Relaxed point defects in TlDyS2 (R-3m)

Each is one defect in a periodic cell, named by the atoms that it adds and removes. Nearby atoms may have rearranged, and its site needn't be the most stable one. Unless it was free, the lattice is the bulk crystal's, which may come from another functional.

Tl in place of one S atom (Dy12S23Tl13, charge -3), relaxed in r2SCAN+rVV10:
48
Lattice="-7.9658 2.2995 -7.4583 -1.9915 -8.0484 -7.4583 -9.9573 1.1498 7.4583" pbc="T T T"
Dy -9.962 -3.442 -11.166
S -11.96 -2.217 -9.772
S -5.916 -5.84 -9.7
S -8.016 -2.208 -9.696
Tl -9.986 -5.768 -9.298
Tl -7.871 -4.562 -7.671
Tl -12.115 -4.521 -7.716
Tl -4.061 -4.594 -7.459
Tl -10.003 -1.282 -7.453
Tl -6.008 -1.237 -7.453
Tl -19.869 -4.573 -7.435
Tl -15.777 -4.553 -7.424
Tl -13.984 -1.183 -7.432
S -4.001 -6.894 -5.251
S -11.999 -0.025 -5.272
S -7.966 -0.016 -5.255
S -7.972 -6.899 -5.217
S -9.961 -3.452 -5.221
S -17.888 -3.429 -5.191
S -5.919 -3.415 -5.166
S -14.031 -3.422 -5.085
Dy -9.948 -5.743 -3.751
Dy -5.975 -5.742 -3.761
Dy -11.97 -2.323 -3.762
Dy -7.958 -2.302 -3.762
Dy -3.92 -2.265 -3.797
Dy -13.971 1.145 -3.754
Dy -13.914 -5.758 -3.733
Dy -9.984 1.134 -3.731
Dy -5.97 1.141 -3.707
Dy -15.963 -2.319 -3.586
S -7.953 -4.59 -2.264
S -10.018 -1.199 -2.336
S -5.907 -1.203 -2.315
S -12.019 2.273 -2.33
S -11.926 -4.608 -2.233
S -13.911 -1.134 -2.183
S -1.982 -1.141 -2.213
S -15.931 2.323 -2.228
Tl -7.985 -0.191 -0.263
Tl -9.839 -3.336 0.034
Tl -4.136 0.041 0.009
Tl -11.763 0.108 0.034
S -11.897 -2.273 2.177
S -13.894 1.18 2.176
S -9.925 1.167 2.269
S -7.987 -2.39 2.377
Dy -9.955 -1.123 3.73

Tl in place of one S atom (Dy12S23Tl13, charge +2, atomic moments summing to 0.5 μB), relaxed in r2SCAN+rVV10:
48
Lattice="-7.9658 2.2995 -7.4583 -1.9915 -8.0484 -7.4583 -9.9573 1.1498 7.4583" pbc="T T T"
Dy -9.957 -3.298 -11.468
S -6.088 -5.799 -9.754
S -8.065 -2.374 -9.753
S -11.862 -2.347 -9.778
Tl -9.963 -5.762 -9.081
Tl -9.964 -1.202 -7.566
Tl -15.872 -4.589 -7.528
Tl -12.071 -4.514 -7.111
Tl -7.862 -4.539 -7.094
S -3.977 -6.902 -5.281
S -17.904 -3.437 -5.308
S -12.047 -0.056 -5.304
S -7.967 0.01 -5.28
S -7.976 -6.897 -5.199
S -9.96 -3.459 -5.199
S -13.95 -3.438 -5.178
S -5.976 -3.448 -5.206
Dy -10.104 1.066 -4.015
Dy -5.84 1.075 -4.012
Dy -5.934 -5.764 -3.722
Dy -13.931 -5.748 -3.7
Dy -9.945 -5.742 -3.67
Dy -15.974 -2.325 -3.7
Dy -11.961 -2.299 -3.69
Dy -7.959 -2.256 -3.722
Dy -3.981 -2.299 -3.73
Dy -13.946 1.139 -3.689
S -7.938 -4.583 -2.251
S -9.93 -1.033 -2.309
S -5.971 -1.048 -2.321
S -11.835 2.264 -2.308
S -11.961 -4.583 -2.209
S -13.954 -1.16 -2.218
S -2.01 -1.161 -2.236
S -15.924 2.28 -2.208
Tl -5.99 -3.46 -0.067
Tl -13.985 -3.448 -0.063
Tl -9.917 -3.401 -0.068
Tl -15.957 -0.043 -0.066
Tl -11.872 0.043 -0.118
Tl -4.031 0.021 -0.106
Tl -7.952 -0.157 0.345
S -11.933 -2.201 2.135
S -13.846 1.113 2.132
S -7.961 -2.317 2.284
S -9.936 1.161 2.261
Dy -9.951 -1.143 3.76
Tl -9.967 1.145 7.42

Tl in place of one S atom (Dy12S23Tl13, charge -2, atomic moments summing to 0.6 μB), loosely relaxed in r2SCAN+rVV10:
48
Lattice="-7.9658 2.2995 -7.4583 -1.9915 -8.0484 -7.4583 -9.9573 1.1498 7.4583" pbc="T T T"
Dy -9.973 -3.422 -11.213
S -11.972 -2.21 -9.813
S -5.96 -5.826 -9.665
S -8.026 -2.253 -9.663
Tl -10.008 -5.782 -9.276
Tl -12.153 -4.466 -7.695
Tl -7.995 -4.631 -7.452
Tl -10.026 -1.246 -7.489
Tl -19.878 -4.576 -7.432
Tl -15.774 -4.521 -7.429
Tl -13.981 -1.186 -7.447
S -3.988 -6.898 -5.262
S -5.948 -3.433 -5.264
S -7.968 0 -5.262
S -7.986 -6.915 -5.225
S -9.982 -3.456 -5.227
S -17.883 -3.426 -5.203
S -11.988 -0.017 -5.242
S -14.018 -3.424 -5.061
Dy -5.98 -5.743 -3.787
Dy -7.963 -2.305 -3.789
Dy -3.93 -2.27 -3.845
Dy -9.992 1.132 -3.758
Dy -5.955 1.121 -3.755
Dy -13.914 -5.754 -3.706
Dy -9.954 -5.745 -3.741
Dy -11.971 -2.313 -3.732
Dy -13.965 1.139 -3.729
Dy -15.964 -2.318 -3.583
S -5.908 -1.217 -2.355
S -7.942 -4.584 -2.284
S -9.984 -1.18 -2.33
S -11.992 2.292 -2.327
S -11.926 -4.606 -2.213
S -2.011 -1.161 -2.222
S -13.91 -1.133 -2.161
S -15.929 2.323 -2.211
Tl -7.947 -0.248 -0.234
Tl -13.923 -3.453 -0.028
Tl -9.808 -3.351 0.031
Tl -15.929 0.016 -0.027
Tl -4.104 -0.006 -0.031
Tl -11.739 0.12 0.041
S -11.881 -2.281 2.167
S -13.888 1.198 2.166
S -9.932 1.161 2.289
S -7.983 -2.381 2.398
Dy -9.949 -1.127 3.754

Tl in place of one Dy atom (Dy11S24Tl13, charge -1, atomic moments summing to 0.7 μB), relaxed in r2SCAN+rVV10:
48
Lattice="-7.9658 2.2995 -7.4583 -1.9915 -8.0484 -7.4583 -9.9573 1.1498 7.4583" pbc="T T T"
Dy -9.955 -3.456 -11.191
S -9.951 -5.75 -9.688
S -5.987 -5.744 -9.718
S -11.921 -2.298 -9.693
S -7.967 -2.317 -9.72
Tl -15.946 -4.6 -7.518
Tl -11.929 -4.6 -7.404
Tl -7.965 -4.6 -7.408
Tl -9.941 -1.116 -7.41
S -7.838 -6.957 -5.296
S -9.942 -3.312 -5.298
S -3.968 -6.906 -5.207
S -17.923 -3.452 -5.233
S -5.986 -3.458 -5.187
S -13.931 -3.448 -5.249
S -11.931 0.008 -5.19
S -7.962 0.013 -5.205
Dy -13.94 -5.75 -3.754
Dy -15.935 -2.303 -3.761
Tl -9.956 -5.75 -3.731
Dy -5.969 -5.75 -3.71
Dy -11.943 -2.309 -3.733
Dy -7.963 -2.301 -3.709
Dy -3.982 -2.301 -3.733
Dy -13.945 1.155 -3.732
Dy -9.947 1.153 -3.705
Dy -5.975 1.151 -3.732
S -13.952 -1.161 -2.272
S -1.976 -1.144 -2.278
S -12.073 -4.543 -2.167
S -9.962 -1.156 -2.217
S -5.96 -1.132 -2.235
S -15.943 2.161 -2.166
S -11.955 2.294 -2.218
S -7.854 -4.539 -2.145
Tl -9.965 -3.467 -0.061
Tl -13.973 -3.445 -0.055
Tl -5.94 -3.433 -0.059
Tl -15.944 -0.036 -0.054
Tl -3.945 -0.007 0.048
Tl -11.978 -0.019 0.053
Tl -7.955 0.015 0.053
S -10.064 1.087 2.138
S -11.959 -2.322 2.23
S -7.958 -2.296 2.207
S -13.963 1.148 2.228
Dy -9.955 -1.151 3.703
Tl -9.953 1.148 7.405
